Relaxed point defects in HfSnNi (F-43m)

Each is one defect in a periodic cell, named by the atoms that it adds and removes. Nearby atoms may have rearranged, and its site needn't be the most stable one. Unless it was free, the lattice is the bulk crystal's, which may come from another functional.

One interstitial O atom (Hf4Ni4OSn4), relaxed in r2SCAN with the lattice free:
13
Lattice="-0.1122 -0.0478 6.1804 -0.1122 -6.1804 0.0478 6.187 -6.021 -6.2442" pbc="T T T"
Ni 4.676 -7.603 -4.718
Hf 3.045 -6.033 -2.938
Ni 4.739 -10.581 -1.739
Ni 1.559 -1.603 -1.544
O 3.108 -5.019 -1.169
Hf 3.045 -3.25 -0.155
Hf 6.025 -6.083 -0.105
Sn -0.016 -3.105 -0.006
Sn 2.702 -6.505 0.317
Ni 1.446 -4.691 1.596
Sn 2.972 -9.131 2.943
Sn -0.129 -6.23 3.098
Hf 0.004 -3.126 3.071
